Relaxed crystal structures

NbRhIr (Pnma), relaxed in r2SCAN:
{"group": "Pnma", "cell": {"a": 5.558, "b": 3.934, "c": 8.313}, "sites": [["Ir", "4c", 0.11, 0.25, 0.2395], ["Rh", "4c", 0.133, 0.25, 0.5793], ["Nb", "4c", 0.1554, 0.25, 0.9018]]}

NbRhIr (Pnma), no spin, relaxed in r2SCAN:
{"group": "Pnma", "cell": {"a": 5.514, "b": 3.945, "c": 8.372}, "sites": [["Rh", "4c", 0.109, 0.25, 0.2442], ["Ir", "4c", 0.1433, 0.25, 0.5772], ["Nb", "4c", 0.1555, 0.25, 0.9003]]}

RhIrSi (Pnma), relaxed in r2SCAN:
{"group": "Pnma", "cell": {"a": 5.517, "b": 3.948, "c": 7.368}, "sites": [["Rh", "4c", 0.0292, 0.25, 0.1949], ["Ir", "4c", 0.159, 0.25, 0.5702], ["Si", "4c", 0.2261, 0.25, 0.8929]]}

ReRhSi (Pnma), relaxed in r2SCAN:
{"group": "Pnma", "cell": {"a": 5.841, "b": 3.914, "c": 7.057}, "sites": [["Re", "4c", 0.0267, 0.25, 0.1748], ["Rh", "4c", 0.1438, 0.25, 0.5666], ["Si", "4c", 0.2449, 0.25, 0.8835]]}

NbRhPt (Pnma), no spin, relaxed in r2SCAN:
{"group": "Pnma", "cell": {"a": 5.523, "b": 4.035, "c": 8.357}, "sites": [["Pt", "4c", 0.1104, 0.25, 0.2408], ["Rh", "4c", 0.1485, 0.25, 0.5801], ["Nb", "4c", 0.1645, 0.25, 0.9058]]}

HfRhIr (Pnma), relaxed in r2SCAN:
{"group": "Pnma", "cell": {"a": 5.531, "b": 4.03, "c": 8.567}, "sites": [["Rh", "4c", 0.1008, 0.25, 0.2459], ["Ir", "4c", 0.1428, 0.25, 0.5726], ["Hf", "4c", 0.1505, 0.25, 0.8938]]}

RhIrB (Pnma), relaxed in r2SCAN:
{"group": "Pnma", "cell": {"a": 5.669, "b": 3.798, "c": 6.466}, "sites": [["Rh", "4c", 0.027, 0.25, 0.1518], ["Ir", "4c", 0.1383, 0.25, 0.5855], ["B", "4c", 0.2628, 0.25, 0.8957]]}

TiRhIr (Pnma), relaxed in r2SCAN:
{"group": "Pnma", "cell": {"a": 5.361, "b": 3.911, "c": 8.234}, "sites": [["Rh", "4c", 0.0927, 0.25, 0.2413], ["Ir", "4c", 0.1494, 0.25, 0.5719], ["Ti", "4c", 0.1526, 0.25, 0.8967]]}
